Relaxed structures: P63/mmc Ti(10-10) on Fm-3m BaS(100)

3 cells of Ti(10-10) on 2 of BaS(100), with [0001] along [011]; the film is strained by +2.8% and −2.6% in the plane and −0.7% along its normal. The learned potential PET-MAD placed the film on the substrate, for up to three pairs of terminations. DFT then relaxed up to 6 Å on each side of the interface, with the rest of the substrate held and the rest of the film rigid, and the same atoms of each slab alone.

The interface (Ba12S12Ti30), relaxed in r2SCAN+rVV10:
54
Lattice="4.517 0 0 0 9.034 0 0 0 43.2" pbc="T T F"
S 0.002 0.002 6.987
Ba 2.262 2.259 6.981
S 0.002 4.519 6.987
Ba 2.262 6.776 6.981
Ba 0.004 0.004 10.121
S 2.26 2.264 10.113
Ba 0.004 4.521 10.121
S 2.26 6.781 10.113
S 0 0 13.329
Ba 2.259 2.259 13.329
S 0 4.517 13.329
Ba 2.259 6.775 13.329
Ba 0 0 16.523
S 2.259 2.259 16.523
Ba 0 4.517 16.523
S 2.259 6.775 16.523
Ba 2.26 2.253 19.688
S 0.002 4.538 19.707
Ba 2.261 6.77 19.733
S 0.002 9.002 19.707
S 2.264 2.246 22.803
Ba 0.006 0.053 22.905
Ba 0.006 4.436 22.904
S 2.265 6.762 23.352
Ti 2.265 2.245 25.245
Ti 2.266 5.34 25.544
Ti 2.266 8.185 25.549
Ti 0.007 0.784 26.3
Ti 0.007 3.71 26.302
Ti 0.007 6.762 26.405
Ti 2.264 0.764 27.963
Ti 2.265 3.719 27.963
Ti 2.265 6.755 28.03
Ti 0.006 2.243 28.811
Ti 0.006 5.244 28.784
Ti 0.006 8.275 28.783
Ti 2.264 2.24 30.537
Ti 2.264 5.252 30.537
Ti 2.264 8.263 30.537
Ti 0.007 0.739 31.309
Ti 0.007 3.75 31.309
Ti 0.007 6.762 31.309
Ti 2.257 0.724 33.049
Ti 2.257 3.735 33.049
Ti 2.257 6.747 33.049
Ti 4.515 2.237 33.789
Ti 4.515 5.249 33.789
Ti 4.515 8.26 33.789
Ti 2.259 2.216 35.437
Ti 2.259 5.228 35.437
Ti 2.259 8.239 35.437
Ti 4.515 0.719 36.19
Ti 4.515 3.731 36.19
Ti 4.515 6.742 36.19

The strained slab of P63/mmc Ti(10-10) alone (Ti30), relaxed in r2SCAN+rVV10:
30
Lattice="4.517 0 0 0 9.034 0 0 0 24" pbc="T T F"
Ti 2.287 2.216 6.626
Ti 2.288 5.225 6.626
Ti 2.288 8.241 6.625
Ti 0.03 0.72 7.41
Ti 0.03 3.731 7.41
Ti 0.03 6.742 7.412
Ti 2.288 0.688 9.094
Ti 2.289 3.699 9.094
Ti 2.288 6.71 9.094
Ti 0.03 2.204 9.862
Ti 0.03 5.215 9.862
Ti 0.03 8.227 9.862
Ti 2.289 2.192 11.611
Ti 2.289 5.204 11.611
Ti 2.289 8.215 11.611
Ti 0.032 0.691 12.383
Ti 0.032 3.702 12.383
Ti 0.032 6.714 12.383
Ti 2.282 0.676 14.123
Ti 2.282 3.687 14.123
Ti 2.282 6.699 14.123
Ti 0.024 2.189 14.864
Ti 0.024 5.201 14.864
Ti 0.024 8.212 14.864
Ti 2.284 2.168 16.512
Ti 2.284 5.18 16.512
Ti 2.284 8.191 16.512
Ti 0.024 0.671 17.264
Ti 0.024 3.683 17.264
Ti 0.024 6.694 17.264
